Relaxed crystal structures

Ga3AlO6 (P63/mcm), relaxed in r2SCAN:
{"group": "P6_3/mcm", "cell": {"a": 4.907, "c": 9.922}, "sites": [["Ga", "2a", 0, 0, 0.25], ["Ga", "4d", "1/3", "2/3", 0], ["Al", "2b", 0, 0, 0], ["O", "12k", 0.3098, 0, 0.1074]]}

Ga3AlO6 (C2/m), relaxed in r2SCAN:
{"group": "I2/m", "cell": {"a": 12.132, "b": 2.997, "c": 11.537, "beta": 104.13}, "sites": [["Ga", "4i", 0.0934, 0, 0.3962], ["Ga", "4i", 0.0888, 0, 0.8995], ["Al", "4i", 0.3399, 0, 0.3412], ["Ga", "4i", 0.3414, 0, 0.8425], ["O", "4i", 0.1625, 0, 0.0589], ["O", "4i", 0.1672, 0, 0.5544], ["O", "4i", 0.1766, 0, 0.2801], ["O", "4i", 0.1716, 0, 0.7823], ["O", "4i", 0.4954, 0, 0.1281], ["O", "4i", 0.502, 0, 0.6295]]}

Ga3AlO6 (P2/m), relaxed in r2SCAN:
{"group": "P2/m", "cell": {"a": 24.273, "b": 2.996, "c": 5.766, "beta": 103.99}, "sites": [["Ga", "2m", 0.0452, 0, 0.7962], ["Ga", "2n", 0.1988, 0.5, 0.1923], ["Al", "2m", 0.1662, 0, 0.6739], ["Al", "2n", 0.078, 0.5, 0.315], ["O", "2m", 0.0806, 0, 0.1156], ["O", "2n", 0.1637, 0.5, 0.8727], ["O", "2m", 0.0853, 0, 0.5566], ["O", "2n", 0.1589, 0.5, 0.4327], ["O", "2m", 0.2436, 0, 0.247], ["O", "2n", 0.0002, 0.5, 0.7423], ["Ga", "2n", 0.2898, 0.5, 0.7838], ["Ga", "2m", 0.4542, 0, 0.2046], ["Ga", "2n", 0.4186, 0.5, 0.6819], ["Ga", "2m", 0.3256, 0, 0.3067], ["O", "2n", 0.3283, 0.5, 0.0985], ["O", "2m", 0.4159, 0, 0.8895], ["O", "2n", 0.333, 0.5, 0.5572], ["O", "2m", 0.4111, 0, 0.4318], ["O", "2n", 0.4989, 0.5, 0.2574], ["O", "2m", 0.2448, 0, 0.7317]]}
